Relaxed crystal structures

YCo2SnC (Cmcm), relaxed in r2SCAN:
{"group": "Cmcm", "cell": {"a": 3.892, "b": 11.185, "c": 7}, "sites": [["Y", "4c", 0, 0.4537, 0.25], ["Co", "8f", 0, 0.149, 0.0573], ["Sn", "4c", 0, 0.7315, 0.25], ["C", "4a", 0, 0, 0]]}

Sc2In6SnC (R-3m), relaxed in r2SCAN:
{"group": "R-3m", "cell": {"a": 3.409, "c": 68.494}, "sites": [["C", "3a", 0, 0, 0], ["Sn", "3b", 0, 0, 0.5], ["Sc", "6c", 0, 0, 0.316], ["In", "6c", 0, 0, 0.3874], ["In", "6c", 0, 0, 0.0902], ["In", "6c", 0, 0, 0.2056]]}

Sc2Mg6SnC (P3m1), relaxed in r2SCAN:
{"group": "P3m1", "cell": {"a": 3.312, "c": 22.669}, "sites": [["C", "1a", 0, 0, 0], ["Sc", "1b", "1/3", "2/3", 0.0536], ["Sn", "1c", "2/3", "1/3", 0.1646], ["Mg", "1a", 0, 0, 0.27], ["Mg", "1b", "1/3", "2/3", 0.3801], ["Mg", "1a", 0, 0, 0.4903], ["Mg", "1b", "1/3", "2/3", 0.6011], ["Mg", "1a", 0, 0, 0.7122], ["Mg", "1b", "1/3", "2/3", 0.8242], ["Sc", "1c", "2/3", "1/3", 0.9463]]}

Sc2Mg5Sn2C (R-3m), relaxed in PBEsol:
{"group": "R-3m", "cell": {"a": 3.324, "c": 66.228}, "sites": [["C", "3a", 0, 0, 0], ["Mg", "3b", 0, 0, 0.5], ["Sc", "6c", 0, 0, 0.3153], ["Sn", "6c", 0, 0, 0.389], ["Mg", "6c", 0, 0, 0.0916], ["Mg", "6c", 0, 0, 0.2043]]}

Ta2Ga6SnC (R-3m), relaxed in PBEsol:
{"group": "R-3m", "cell": {"a": 3.099, "c": 61.975}, "sites": [["C", "3a", 0, 0, 0], ["Sn", "3b", 0, 0, 0.5], ["Ta", "6c", 0, 0, 0.3137], ["Ga", "6c", 0, 0, 0.3881], ["Ga", "6c", 0, 0, 0.089], ["Ga", "6c", 0, 0, 0.2093]]}

Ta2Cd6SnC (R-3m), relaxed in PBEsol:
{"group": "R-3m", "cell": {"a": 3.114, "c": 68.536}, "sites": [["C", "3a", 0, 0, 0], ["Sn", "3b", 0, 0, 0.5], ["Ta", "6c", 0, 0, 0.3159], ["Cd", "6c", 0, 0, 0.3859], ["Cd", "6c", 0, 0, 0.0891], ["Cd", "6c", 0, 0, 0.2072]]}

Sc2Cd6SnC (R-3m), relaxed in PBEsol:
{"group": "R-3m", "cell": {"a": 3.284, "c": 65.725}, "sites": [["C", "3a", 0, 0, 0], ["Sn", "3b", 0, 0, 0.5], ["Sc", "6c", 0, 0, 0.3149], ["Cd", "6c", 0, 0, 0.3899], ["Cd", "6c", 0, 0, 0.0923], ["Cd", "6c", 0, 0, 0.2054]]}

Sc2Cd6SnC (R3m), relaxed in r2SCAN:
{"group": "R3m", "cell": {"a": 3.337, "c": 65.089}, "sites": [["C", "3a", 0, 0, 0], ["Sc", "3a", 0, 0, 0.6851], ["Sn", "3a", 0, 0, 0.3905], ["Cd", "3a", 0, 0, 0.0949], ["Cd", "3a", 0, 0, 0.7971], ["Cd", "3a", 0, 0, 0.4996], ["Cd", "3a", 0, 0, 0.2025], ["Cd", "3a", 0, 0, 0.9058], ["Cd", "3a", 0, 0, 0.6091], ["Sc", "3a", 0, 0, 0.3145]]}

Sc2Cd6SnC (R3m), relaxed in PBEsol:
{"group": "R3m", "cell": {"a": 3.291, "c": 64.665}, "sites": [["C", "3a", 0, 0, 0], ["Sc", "3a", 0, 0, 0.6852], ["Sn", "3a", 0, 0, 0.3906], ["Cd", "3a", 0, 0, 0.0952], ["Cd", "3a", 0, 0, 0.7974], ["Cd", "3a", 0, 0, 0.4998], ["Cd", "3a", 0, 0, 0.2026], ["Cd", "3a", 0, 0, 0.9057], ["Cd", "3a", 0, 0, 0.6091], ["Sc", "3a", 0, 0, 0.3145]]}
